Relaxed structures from a DFT study of an ordered monolayer of the sulfonic acid C18H38O3S (R-SO3H → RSO3* + H*, R = octadecyl, H* on a surface anion) on bare anatase TiO2(101)

They can include metastable forms, forms that only their symmetry keeps from distorting, and reference structures, such as a clean host or a free molecule. Many lattices were held, and may come from another functional. Learned potentials proposed many of the starting structures, and made any amorphous part.

A slab (36 C, 76 H, 38 O, 2 S and 16 Ti atoms), relaxed in rev-vdW-DF2 with the first 12 atoms held:
168
Lattice="1.8875 5.1237 0 -7.5501 0 0 0 0 60" pbc="T T F"
O -3.777 1.525 1
O -0.002 1.525 1
O -5.664 3.627 1.66
O -1.889 3.627 1.66
Ti -3.776 3.12 1.878
Ti -0.001 3.12 1.878
Ti -3.777 0.345 2.408
Ti -0.002 0.345 2.408
O -3.777 5.083 2.402
O -0.002 5.083 2.402
O -3.776 2.171 3.378
O -0.001 2.171 3.378
O -5.666 5.035 4.489
O -1.887 5.035 4.483
Ti 0 1.643 5.318
Ti -3.778 1.656 5.317
O -5.665 2.073 5.395
O -1.888 2.071 5.397
O -3.776 3.565 5.986
O -0.001 3.569 5.993
Ti -5.666 3.925 6.101
Ti -1.887 3.929 6.078
O -3.784 0.641 6.888
O 0.007 0.641 6.894
O -1.894 3.568 8.047
O -5.659 3.565 8.062
Ti 0.001 0.237 8.81
Ti -3.777 0.266 8.802
O -1.886 0.657 8.921
O -5.663 0.642 8.96
O -3.775 2.124 9.563
O 0.001 2.124 9.555
Ti -5.668 2.482 9.736
Ti -1.88 2.498 9.665
O -5.686 4.347 10.431
O -1.856 4.345 10.406
O -1.877 2.176 11.62
O -5.67 2.179 11.651
Ti -5.653 4.03 12.333
Ti -1.877 4.084 12.308
O -3.776 4.442 12.44
O 0.013 4.434 12.502
O -3.763 0.757 13.094
O 0 0.732 13.209
Ti -1.876 1.183 13.247
Ti -5.656 1.103 13.37
O -1.895 2.997 13.925
O -5.636 2.94 13.969
H -1.584 3.313 14.856
H -5.799 3.399 14.883
O -5.556 0.495 15.191
O -1.993 0.807 15.248
O -1.016 3.843 16.123
O 1.423 4.218 16.051
S 0.092 4.805 16.219
S -5.569 1.018 16.662
O -6.838 1.657 16.933
O -4.376 1.817 16.883
H -4.411 4.026 17.34
H -2.641 4.166 17.382
C -3.579 4.668 17.652
C -1.85 0.324 17.883
H -1.015 1.038 17.938
H -2.808 0.86 17.959
H -0.622 3.537 18.646
H 1.122 3.743 18.659
C 0.175 4.273 18.855
C -3.65 5.022 19.138
H -6.474 0.445 19.352
H -4.709 0.579 19.412
H -4.401 3.072 19.702
H -2.645 3.211 19.774
C -3.582 3.757 19.997
C 0.108 4.668 20.333
H -2.72 0.089 20.543
H -0.956 0.241 20.583
H -0.624 2.726 20.922
H -6.419 2.878 20.985
C 0.191 3.417 21.215
C -3.662 4.043 21.497
H -4.6 4.588 21.721
H -2.839 4.725 21.787
H -4.409 2.088 22.042
H -2.65 2.237 22.121
C -3.592 2.774 22.346
C 0.109 3.665 22.722
H -0.831 4.199 22.961
H 0.93 4.339 23.036
H -0.638 1.691 23.193
H -6.43 1.834 23.281
C 0.178 2.364 23.526
C -3.681 3.021 23.853
H -4.625 3.551 24.087
H -2.865 3.703 24.164
H -4.411 1.045 24.335
H -2.656 1.208 24.43
C -3.604 1.729 24.665
C 0.083 2.551 25.041
H -0.863 3.068 25.291
H 0.896 3.223 25.382
H -0.644 0.556 25.461
H -6.439 0.718 25.566
C 0.161 1.231 25.813
C -3.706 1.931 26.177
H -4.654 2.449 26.419
H -2.896 2.608 26.515
H -2.545 5.063 26.606
H -2.677 0.105 26.712
C -3.628 0.617 26.955
C 0.054 1.395 27.33
H -0.898 1.903 27.579
H -6.692 2.069 27.684
H 1.221 4.517 27.729
H -4.574 4.686 27.838
C -7.414 0.069 28.087
C -3.736 0.787 28.47
H -4.687 1.297 28.718
H -2.93 1.461 28.823
H -2.572 3.912 28.873
H -0.817 4.077 28.98
C -1.768 4.586 29.23
C 0.026 0.22 29.605
H -0.927 0.723 29.858
H -6.721 0.894 29.966
H 1.194 3.34 29.997
H -4.6 3.507 30.098
C -5.551 4.013 30.354
C -1.876 4.743 30.746
H -4.717 0.124 30.997
H -2.961 0.294 31.103
H -2.595 2.741 31.143
H -0.839 2.91 31.248
C -1.792 3.415 31.5
C -5.654 4.158 31.873
H 0.949 4.671 32.13
H -4.844 4.824 32.232
H -6.394 2.163 32.268
H -4.635 2.31 32.362
C -5.58 2.826 32.621
C -1.898 3.568 33.017
H -2.848 4.078 33.269
H -2.633 1.574 33.418
H -1.092 4.238 33.375
H -0.875 1.725 33.508
C -1.82 2.239 33.769
C -5.675 2.981 34.139
H 0.934 3.505 34.394
H -4.858 3.641 34.49
H -6.442 1.001 34.562
H -4.681 1.123 34.638
C -5.615 1.656 34.9
C -1.911 2.39 35.288
H -2.849 2.917 35.55
H -1.09 3.044 35.642
H -2.69 0.417 35.698
H -0.93 0.522 35.747
C -1.853 1.057 36.035
C -5.693 1.827 36.419
H -6.615 2.382 36.673
H -4.855 2.466 36.754
H -4.627 4.985 36.891
H -2.853 5.063 36.961
C -5.664 0.501 37.178
C -1.904 1.212 37.555
H -2.828 1.724 37.872
H -1.053 1.809 37.922
H -1.872 0.236 38.064
H -5.714 0.654 38.267

A slab (36 C, 76 H, 38 O, 2 S and 16 Ti atoms), relaxed in rev-vdW-DF2 with the first 12 atoms held:
168
Lattice="1.8875 5.1237 0 -7.5501 0 0 0 0 60" pbc="T T F"
O -3.777 1.525 1
O -0.002 1.525 1
O -5.664 3.627 1.66
O -1.889 3.627 1.66
Ti -3.776 3.12 1.878
Ti -0.001 3.12 1.878
Ti -3.777 0.345 2.408
Ti -0.002 0.345 2.408
O -3.777 5.083 2.402
O -0.002 5.083 2.402
O -3.776 2.171 3.378
O -0.001 2.171 3.378
O -5.659 5.036 4.479
O -1.887 5.032 4.482
Ti -3.77 1.65 5.331
Ti -0.001 1.661 5.317
O -5.661 2.076 5.386
O -1.885 2.067 5.4
O -3.77 3.563 5.996
O 0.001 3.569 5.975
Ti -5.659 3.932 6.061
Ti -1.887 3.944 6.076
O -3.785 0.629 6.889
O 0.011 0.636 6.885
O -5.673 3.547 8.032
O -1.854 3.555 8.052
Ti -0.006 0.249 8.798
Ti -3.758 0.222 8.854
O -5.661 0.617 8.943
O -1.88 0.644 8.919
O -3.765 2.124 9.489
O 0.007 2.091 9.598
Ti -5.646 2.476 9.63
Ti -1.882 2.512 9.67
O -5.708 4.305 10.386
O -1.866 4.319 10.443
O -1.995 2.116 11.609
O -5.504 2.156 11.601
Ti -5.699 4.066 12.28
Ti -1.913 3.932 12.464
O -0.02 4.325 12.513
O -3.774 4.401 12.463
O -0.003 0.811 12.782
Ti -5.652 1.122 13.16
Ti -1.899 1.142 13.226
O -3.78 0.653 13.341
O -5.684 2.952 13.936
O -1.982 2.846 13.974
H -6.267 3.11 14.725
O -1.16 0.506 15.094
O -6.241 0.583 15.08
H -2.622 3.092 15.439
S 0.061 1.033 15.797
O 0.06 2.489 15.942
O -3.227 3.384 16.209
H -5.507 4.315 17.228
O -2.855 1.202 17.343
C 0.041 0.269 17.403
S -3.114 2.61 17.568
H -0.983 0.47 17.755
H -5.438 0.567 17.912
H -0.829 3.064 17.875
H -6.451 1.957 18.226
H -1.857 4.46 18.246
C -6.425 0.859 18.302
O -4.309 2.946 18.299
C -1.741 3.376 18.405
C -6.53 0.475 19.789
C -1.732 3.01 19.885
H -4.668 4.503 19.895
H -1.698 1.912 20.006
H -4.406 0.712 20.101
H 0.403 3.317 20.104
H 0.072 0.853 20.211
H -2.67 3.346 20.357
H -0.573 4.746 20.449
H -5.33 2.15 20.463
C -5.345 1.051 20.576
C -0.535 3.648 20.588
C -5.303 0.702 22.065
C -0.487 3.325 22.079
H -0.46 2.226 22.215
H -3.391 4.726 22.196
H -3.167 0.99 22.262
H -5.908 3.622 22.29
H -6.232 1.04 22.561
H -4.119 2.428 22.613
H -1.424 3.663 22.562
H 0.681 5.056 22.641
C -4.093 1.331 22.763
C 0.711 3.957 22.782
C -3.994 1.036 24.261
C 0.779 3.643 24.275
H -1.854 1.335 24.422
H 0.809 2.544 24.418
H -2.073 5.064 24.421
H -4.639 3.939 24.467
H 0.067 0.254 24.809
H -4.914 1.381 24.767
H -2.806 2.779 24.755
H -0.152 3.981 24.768
C -2.776 1.685 24.925
C -5.567 4.281 24.963
C -2.674 1.41 26.427
C -5.485 3.984 26.458
H -2.64 0.315 26.597
H -0.535 1.715 26.594
H -5.451 2.887 26.614
H -3.35 4.283 26.642
H -3.596 1.758 26.928
H -1.492 3.159 26.915
H -6.195 0.604 26.963
H 1.138 4.325 26.955
C -1.46 2.065 27.09
C -4.278 4.633 27.133
C -1.368 1.798 28.593
C -4.197 4.357 28.633
H -1.339 0.704 28.769
H 0.77 2.097 28.768
H -4.17 3.263 28.804
H -2.062 4.656 28.812
H -4.905 0.979 29.13
H -2.292 2.152 29.087
H -0.185 3.545 29.084
H -5.123 4.71 29.123
C -0.156 2.451 29.259
C -2.988 5.008 29.303
C -0.07 2.183 30.763
C -2.907 4.736 30.804
H -0.046 1.089 30.938
H -5.483 2.478 30.948
H -2.881 3.642 30.977
H -0.772 5.037 30.981
H -3.616 1.357 31.303
H -0.995 2.539 31.253
H 1.114 3.926 31.267
H -3.834 5.09 31.293
C -6.41 2.831 31.437
C -3.586 0.263 31.473
C -6.335 2.553 32.938
C -1.615 5.112 32.974
H -6.306 1.458 33.102
H -1.581 4.018 33.142
H -1.369 0.292 33.155
H -4.201 2.854 33.151
H 0.283 2.899 33.422
H -4.431 0.335 33.464
H -2.328 1.737 33.466
H -5.163 4.296 33.47
C -2.296 0.644 33.644
C -5.135 3.2 33.631
C -2.21 0.381 35.148
C -5.073 2.91 35.133
H -0.078 0.676 35.306
H -5.041 1.815 35.287
H -0.295 4.413 35.328
H -2.929 3.24 35.366
H -3.132 0.74 35.642
H -1.026 2.126 35.62
H -6.01 3.251 35.609
H -3.919 4.662 35.742
C -0.995 1.036 35.804
C -3.877 3.563 35.824
H -3.836 3.312 36.896
C -0.908 0.776 37.307
H 1.023 4.819 37.523
H -0.014 1.242 37.749
H -1.792 1.182 37.827

A slab (36 C, 76 H, 38 O, 2 S and 16 Ti atoms), relaxed in rev-vdW-DF2 with the first 12 atoms held:
168
Lattice="1.8875 5.1237 0 -7.5501 0 0 0 0 60" pbc="T T F"
O -3.777 1.525 1
O -0.002 1.525 1
O -5.664 3.627 1.66
O -1.889 3.627 1.66
Ti -3.776 3.12 1.878
Ti -0.001 3.12 1.878
Ti -3.777 0.345 2.408
Ti -0.002 0.345 2.408
O -3.777 5.083 2.402
O -0.002 5.083 2.402
O -3.776 2.171 3.378
O -0.001 2.171 3.378
O -5.662 5.035 4.479
O -1.89 5.034 4.486
Ti -3.774 1.643 5.318
Ti -0.002 1.655 5.312
O -5.662 2.07 5.394
O -1.889 2.07 5.395
O -3.775 3.566 5.992
O 0 3.566 5.98
Ti -5.662 3.927 6.075
Ti -1.889 3.925 6.096
O -3.769 0.635 6.892
O -0.003 0.64 6.883
O -5.672 3.564 8.042
O -1.877 3.558 8.057
Ti -3.772 0.233 8.812
Ti 0.002 0.267 8.794
O -1.885 0.64 8.949
O -5.657 0.657 8.916
O -3.772 2.119 9.542
O 0.003 2.118 9.577
Ti -5.652 2.499 9.664
Ti -1.892 2.482 9.72
O -5.623 4.348 10.388
O -1.906 4.332 10.427
O -5.618 2.207 11.626
O -1.931 2.159 11.649
Ti -1.889 4.007 12.34
Ti -5.647 4.113 12.288
O -0.008 4.434 12.395
O -3.749 4.469 12.463
O 0.009 0.804 13.011
Ti -5.673 1.204 13.25
O -3.786 0.704 13.256
Ti -1.905 1.09 13.344
O -5.576 3.048 13.918
O -1.855 2.903 13.986
H -2.222 3.378 14.847
H -5.559 3.366 14.881
O -1.652 0.2 15.054
O -6.024 0.879 15.226
O -2.835 4.099 15.908
O -3.8 1.331 16.056
S -4.908 0.41 16.163
O -5.737 4.046 16.369
S 0.577 4.836 16.464
H -1.878 1.885 17.01
H -0.12 1.661 17.059
O -0.504 4.117 17.095
C -1.076 1.229 17.38
C -5.372 0.427 17.893
H -4.445 5.028 17.989
H -4.408 2.325 18.192
H -6.16 2.407 18.326
H -2.697 4.878 18.281
C -5.288 1.783 18.577
C -1.206 1.021 18.89
H -2.108 0.414 19.088
H -0.351 0.441 19.283
H -2.241 2.866 19.326
H -0.488 3.019 19.351
C -1.315 2.35 19.646
C -5.173 1.618 20.094
H -4.245 1.062 20.333
H -6.006 0.994 20.474
H -4.335 3.578 20.461
H -6.098 3.509 20.578
C -5.173 2.955 20.831
C -1.317 2.176 21.165
H -2.163 1.528 21.469
H -0.399 1.637 21.472
H -0.576 4.166 21.566
H -2.334 4.024 21.656
C -1.392 3.505 21.918
C -5.073 2.81 22.348
H -4.131 2.289 22.608
H -5.891 2.153 22.706
H -4.327 4.805 22.728
H 1.464 4.659 22.828
C -5.14 4.144 23.088
C -1.298 3.359 23.438
H -0.354 2.843 23.698
H -2.446 0.233 23.813
H -2.112 2.698 23.796
H -4.203 0.083 23.926
C -1.367 4.694 24.18
C -5.041 4.001 24.605
H -4.094 3.49 24.866
H -6.203 0.879 24.982
H -5.852 3.335 24.963
H -0.409 0.717 25.089
C -7.008 0.211 25.345
C -1.256 4.557 25.699
H -0.306 4.049 25.954
H -2.414 1.436 26.073
H -2.062 3.891 26.066
H -4.17 1.277 26.183
C -3.22 0.77 26.439
C -6.901 0.07 26.863
H -4.062 4.687 27.118
H -6.174 2.072 27.24
H -5.819 4.525 27.226
H -0.38 1.911 27.346
C -6.98 1.404 27.603
C -3.11 0.634 27.958
H -2.158 0.13 28.214
H -2.387 2.638 28.335
H -2.026 5.088 28.324
H -4.143 2.475 28.438
C -3.193 1.97 28.697
C -6.874 1.262 29.12
H -5.923 0.757 29.377
H -0.128 0.593 29.482
H -6.149 3.265 29.502
H -0.355 3.103 29.603
C 0.594 2.596 29.862
C -3.089 1.831 30.217
H -2.139 1.324 30.475
H -3.895 1.163 30.578
H -2.361 3.833 30.602
H -4.118 3.675 30.697
C -3.17 3.166 30.959
C 0.696 2.452 31.379
H -5.906 1.942 31.637
H -0.112 1.784 31.738
H 1.432 4.448 31.776
H -0.327 4.298 31.864
C 0.618 3.783 32.127
C -3.074 3.024 32.478
H -2.128 2.51 32.739
H -3.886 2.36 32.835
H -2.332 5.018 32.871
H -4.091 4.875 32.953
C -3.15 4.357 33.221
C 0.707 3.627 33.644
H -5.903 3.101 33.902
H -0.112 2.967 33.991
H -2.174 0.363 34.138
H -0.412 0.481 34.069
C 0.646 4.951 34.404
C -3.066 4.214 34.742
H -2.13 3.688 35.01
H -4.179 1.067 35.142
H -3.89 3.563 35.094
H -5.939 0.96 35.193
C -5.015 0.427 35.483
C 0.716 4.781 35.922
H -5.915 4.221 36.181
H -0.125 4.145 36.254
H -0.342 1.619 36.394
H -2.118 1.549 36.456
C -1.198 0.985 36.679
C -4.961 0.278 37.003
H -2.148 4.895 37.321
H -3.923 4.803 37.372
H -4.998 1.256 37.509
H -1.153 0.834 37.769

A slab (36 C, 76 H, 54 O, 2 S and 24 Ti atoms), relaxed in rev-vdW-DF2 with the first 18 atoms held:
192
Lattice="-9.4376 5.1237 0 -1.8875 -5.1237 0 0 0 60" pbc="T T F"
O -1.889 -3.598 1
O -7.552 1.525 1
O -3.777 1.525 1
O -7.552 -1.496 1.66
O -3.777 -1.496 1.66
O -9.44 3.627 1.66
Ti -5.664 -2.004 1.878
Ti -1.889 -2.004 1.878
Ti -7.551 3.12 1.878
Ti -1.89 -4.779 2.408
O -9.439 -0.04 2.402
O -5.664 -0.04 2.402
O -1.889 -0.04 2.402
Ti -7.552 0.345 2.408
Ti -3.777 0.345 2.408
O -5.664 -2.953 3.378
O -1.889 -2.953 3.378
O -7.552 2.171 3.378
O -7.546 -0.091 4.489
O -3.778 -0.089 4.484
O -9.44 5.035 4.474
Ti -1.891 -3.458 5.315
Ti -7.543 1.636 5.328
Ti -3.781 1.66 5.324
O -3.777 -3.051 5.395
O -9.437 2.07 5.39
O -5.662 2.072 5.398
O -5.662 -1.56 5.995
O -1.89 -1.558 5.981
O -7.549 3.569 5.989
Ti -9.43 3.929 6.049
Ti -7.555 -1.189 6.106
Ti -3.778 -1.183 6.073
O -1.889 -4.488 6.878
O -7.544 0.634 6.899
O -3.781 0.636 6.892
O -9.445 3.554 8.024
O -7.543 -1.573 8.059
O -3.769 -1.561 8.055
Ti -1.895 -4.859 8.787
Ti -3.786 0.261 8.824
Ti -7.536 0.201 8.851
O -9.439 0.633 8.917
O -1.887 0.656 8.925
O -5.66 0.618 8.965
O -5.666 -3.002 9.549
O -7.544 2.111 9.534
O -1.885 -3.019 9.569
Ti -9.419 2.481 9.604
Ti -3.774 -2.614 9.656
Ti -5.67 2.492 9.741
O -7.58 -0.812 10.445
O -3.747 -0.783 10.43
O -9.446 4.318 10.377
O -3.836 -2.955 11.617
O -5.667 2.111 11.647
O -9.366 2.162 11.588
Ti -9.448 4.058 12.257
Ti -3.84 -1.057 12.357
O -5.68 -0.713 12.434
Ti -7.542 -1.17 12.458
O -9.434 -0.722 12.481
O -1.893 -0.745 12.486
O -1.891 -4.324 12.801
Ti -9.441 1.139 13.149
Ti -3.756 -3.988 13.169
O -3.759 0.698 13.236
O -7.58 0.716 13.271
Ti -5.69 1.191 13.386
O -9.401 2.94 13.919
O -3.847 -2.209 13.964
O -5.658 2.914 13.988
H -4.142 -1.917 14.903
H -9.401 3.209 14.879
O -1.254 0.561 15.101
O -10.083 0.678 15.112
O -5.653 0.398 15.184
S -1.885 -4.779 15.89
H -7.382 -1.573 16.126
O -4.598 -1.489 16.316
O -9.37 4.097 16.391
S -5.458 -0.303 16.515
H -7.742 0.034 16.828
H -2.61 -2.809 16.936
C -7.104 -0.863 16.923
C -1.93 -3.614 17.262
H -10.345 1.912 17.322
O -5 0.615 17.529
H -7.007 2.448 17.732
H -2.158 -0.276 17.771
C -7.183 -1.492 18.311
H -6.468 -2.328 18.371
C -2.365 -4.267 18.57
C -1.926 0.375 18.633
H -2.617 1.232 18.552
C -6.708 3.102 18.573
H -7.427 3.945 18.571
H -11.123 0.014 18.784
H -6.9 -0.75 19.079
H -3.864 -1.557 19.244
H -8.528 1.135 19.264
H -2.187 -3.52 19.364
C -2.17 -0.395 19.933
H -6.101 1.486 19.859
C -6.825 2.321 19.88
H -1.458 -1.245 19.977
C -3.589 -0.929 20.113
H -4.307 -0.088 20.105
C -8.231 1.769 20.125
H -8.957 2.606 20.15
H -6.531 2.967 20.731
H -5.457 -2.896 20.773
H -10.067 -0.211 20.813
H -1.91 0.25 20.795
H -3.027 -2.578 21.4
C -3.743 -1.731 21.405
H -7.631 0.114 21.383
C -8.349 0.957 21.417
C -5.153 -2.272 21.636
H -5.87 -1.427 21.663
C -9.755 0.414 21.671
H -10.472 1.259 21.706
H -3.448 -1.101 22.267
H -5.125 0.894 22.316
H -8.036 1.585 22.273
H -9.735 3.593 22.322
C -5.278 -3.085 22.924
H -2.681 1.187 22.887
H -7.289 3.864 22.915
C -9.882 -0.406 22.955
C -4.799 1.506 23.18
H -5.508 2.356 23.231
C -9.41 4.192 23.196
H -0.675 -0.076 23.251
H -1.862 -2.879 23.84
H -4.957 -2.465 23.783
H -9.564 0.207 23.82
H -6.659 -0.446 23.856
H -4.208 -0.177 24.404
H -8.846 2.488 24.403
C -4.911 0.678 24.46
C -9.541 3.349 24.464
C -1.522 -2.29 24.715
C -6.321 0.153 24.724
H -2.215 -1.429 24.786
H -7.023 1.008 24.793
H -4.576 1.287 25.323
H -9.207 3.942 25.337
H -3.412 -4.23 25.375
H -6.31 3.34 25.396
H -5.736 -1.552 25.92
H -10.389 1.118 25.904
C -1.641 -3.141 25.98
C -6.428 -0.69 25.995
C -3.058 -3.648 26.248
H -3.744 -2.782 26.331
C -7.842 -1.2 26.268
H -8.531 -0.335 26.352
H -1.29 -2.553 26.85
H -3.081 -0.427 26.9
H -6.077 -0.096 26.86
H -7.876 2.045 26.92
H -0.614 -0.259 27.418
H -5.405 2.184 27.433
C -1.287 0.617 27.509
C -6.07 3.065 27.529
C -2.711 0.134 27.781
C -7.498 2.595 27.804
H -3.379 1.012 27.882
H -8.157 3.479 27.915
H -2.806 -3.933 28.381
H -4.624 -1.783 28.389
H -7.58 -1.489 28.4
H -9.434 0.704 28.394
H -2.175 -1.62 28.931
H -6.981 0.823 28.935
C -2.843 -0.741 29.027
C -7.636 1.709 29.043
C -4.274 -1.221 29.275
C -9.073 1.247 29.288
H -4.939 -0.34 29.358
H -9.726 2.136 29.385
H -2.485 -0.181 29.913
H -7.267 2.255 29.933
H -3.758 -2.971 30.47
C -4.417 -2.089 30.524
H -8.581 -0.529 30.454
C -9.226 0.362 30.523
H -10.265 0.014 30.647
H -5.45 -2.45 30.651
H -4.142 -1.526 31.432
H -8.942 0.905 31.439

A slab (36 C, 76 H, 54 O, 2 S and 24 Ti atoms), relaxed in rev-vdW-DF2 with the first 18 atoms held:
192
Lattice="-5.6626 -5.1237 0 5.6626 -5.1237 0 0 0 60" pbc="T T F"
O -0.002 -8.722 1
O -1.889 -3.598 1
O 1.886 -3.598 1
O -1.889 -6.62 1.66
O 1.886 -6.62 1.66
O -0.002 -1.496 1.66
Ti -0.001 -7.128 1.878
Ti -1.889 -2.004 1.878
Ti 1.886 -2.004 1.878
Ti -0.002 -9.903 2.408
O -3.777 -5.164 2.402
O -0.002 -5.164 2.402
O 3.773 -5.164 2.402
Ti -1.89 -4.779 2.408
Ti 1.885 -4.779 2.408
O -0.001 -8.077 3.378
O -1.889 -2.953 3.378
O 1.886 -2.953 3.378
O -1.888 -5.211 4.481
O 1.887 -5.211 4.483
O 0 -0.087 4.483
Ti -0.002 -8.595 5.327
Ti -1.883 -3.463 5.32
Ti 1.886 -3.469 5.316
O -1.889 -8.171 5.393
O 1.888 -8.172 5.396
O 0.002 -3.049 5.396
O -3.774 -6.676 5.988
O -0.001 -6.677 5.989
O 3.777 -6.678 5.986
Ti -1.888 -6.309 6.071
Ti 1.887 -6.318 6.08
Ti 0.003 -1.18 6.082
O -0.003 -9.607 6.893
O -1.885 -4.485 6.885
O 1.893 -4.483 6.89
O 1.889 -6.686 8.043
O 0.006 -1.56 8.046
O -1.887 -6.682 8.051
Ti -0.001 -10.008 8.845
Ti -1.874 -4.862 8.813
Ti 1.884 -4.871 8.8
O -3.77 -4.487 8.934
O 0.009 -4.472 8.929
O 3.771 -4.472 8.943
O 0.005 -8.127 9.548
O -1.885 -2.997 9.527
O 1.891 -3.003 9.58
Ti 1.891 -7.77 9.668
Ti -1.886 -7.739 9.657
Ti 0.006 -2.599 9.675
O -1.872 -5.891 10.424
O 1.878 -5.935 10.4
O 0.003 -0.785 10.425
O -1.829 -8.055 11.612
O 1.918 -8.109 11.637
O -0.066 -2.967 11.604
Ti -1.841 -6.166 12.341
Ti 1.869 -6.209 12.289
Ti -0.014 -1.119 12.439
O 0.013 -5.872 12.491
O -3.767 -5.799 12.45
O 3.769 -5.826 12.461
O 1.877 -4.318 12.841
O -0.026 -9.505 13.223
Ti 3.747 -3.97 13.174
O -1.839 -4.418 13.274
Ti -3.784 -4.019 13.272
Ti 0.04 -3.867 13.255
O -1.907 -7.31 13.947
O -0.011 -2.174 13.944
O 1.904 -7.309 13.958
H 1.87 -7.02 14.916
H -2.002 -6.874 14.87
O 3.203 -4.581 15.08
O -3.81 -4.605 15.182
O 0.726 -4.393 15.23
S 1.983 -4.792 15.927
O -2.117 -6.09 16.171
H -1.653 -3.3 16.311
O 1.905 -6.178 16.387
S -3.159 -5.085 16.465
H -1.359 -8.457 17.004
C -2.329 -3.652 17.11
H 1.883 -2.737 17.058
C 2.217 -3.745 17.348
H -3.122 -2.905 17.25
O -4.169 -5.522 17.408
C 3.678 -3.748 17.81
H 4.029 -4.78 17.987
H 1.526 -4.147 18.109
H -0.321 -2.158 18.115
H -0.794 -4.664 18.259
C -1.579 -3.901 18.415
H 0.1 -7.163 18.52
C -0.966 -2.584 18.906
H -2.34 -7.066 18.954
C -1.801 -8.024 19.073
H -1.779 -1.849 19.061
H -2.275 -4.303 19.174
H 0.24 -8.689 19.406
C -0.325 -7.738 19.367
H 1.153 -1.06 19.763
H 3.399 -3.413 19.939
H 1.707 -5.938 20.13
H 0.607 -3.506 20.086
C -0.163 -2.715 20.2
C 0.521 -1.406 20.601
C -0.124 -6.963 20.671
H -0.743 -6.044 20.653
H -0.249 -0.623 20.746
H 1.961 -7.491 20.943
C 1.33 -6.58 20.953
H -0.828 -3.059 21.016
H -2.901 -5.071 21.371
H -0.509 -7.569 21.516
H 2.099 -2.348 21.745
H 3.322 -4.788 21.786
C 1.367 -1.525 21.868
C -3.546 -5.364 22.224
C 1.505 -5.854 22.289
H 0.86 -4.953 22.304
H -4.272 -4.538 22.357
H 3.595 -6.346 22.582
C 2.947 -5.447 22.595
H 0.72 -1.817 22.718
H -1.287 -3.921 23.01
H 1.131 -6.507 23.103
H -1.966 -6.326 23.346
H -0.761 -8.765 23.438
C -2.691 -5.498 23.483
C 3.1 -4.731 23.938
C -1.936 -4.223 23.856
H 2.443 -3.839 23.956
H -2.659 -3.395 23.999
H 5.196 -5.196 24.232
C 4.536 -4.305 24.247
H -3.34 -5.797 24.33
H 2.734 -5.395 24.747
H 0.313 -2.783 24.659
H -0.352 -5.194 24.968
H 0.813 -7.606 25.091
C -1.082 -4.372 25.115
C -0.336 -3.095 25.5
C -0.979 -8.713 25.59
H -1.643 -7.826 25.608
H -1.066 -2.274 25.645
H 1.121 -9.163 25.873
C 0.455 -8.277 25.897
H -1.73 -4.684 25.957
H -3.775 -6.756 26.318
H 4.324 -4.256 26.399
H 1.257 -4.051 26.614
H 2.384 -6.447 26.749
C 0.515 -3.242 26.762
C 0.602 -7.569 27.244
C 1.238 -1.954 27.156
H -0.066 -6.686 27.27
H 0.493 -1.145 27.293
C 2.035 -7.13 27.549
H -2.957 -2.887 27.513
H -0.132 -3.569 27.599
H -2.229 -5.588 27.943
H 0.247 -8.244 28.048
H 2.835 -2.883 28.285
H 3.946 -5.283 28.403
C 2.084 -2.08 28.423
C -2.868 -5.901 28.791
C 2.184 -6.434 28.903
H 1.504 -5.56 28.942
H -3.622 -5.099 28.916
C 3.612 -5.977 29.2
H -1.368 -1.725 29.15
H 1.441 -2.403 29.266
H -0.726 -4.334 29.537
H 1.845 -7.121 29.705
H -1.241 -6.775 29.919
H -0.102 -9.267 30.085
C -2.01 -5.99 30.053
C -1.327 -4.667 30.404
C 3.765 -5.292 30.559
H 3.094 -4.414 30.6
H -2.101 -3.89 30.555
C 5.202 -4.855 30.848
H 0.225 -0.595 30.843
H -2.638 -6.318 30.905
H 3.419 -5.98 31.353
H 0.371 -5.496 31.493
C -0.432 -4.754 31.639
H -0.374 -9.485 31.829
H 0.044 -3.786 31.864
H -1.009 -5.058 32.527
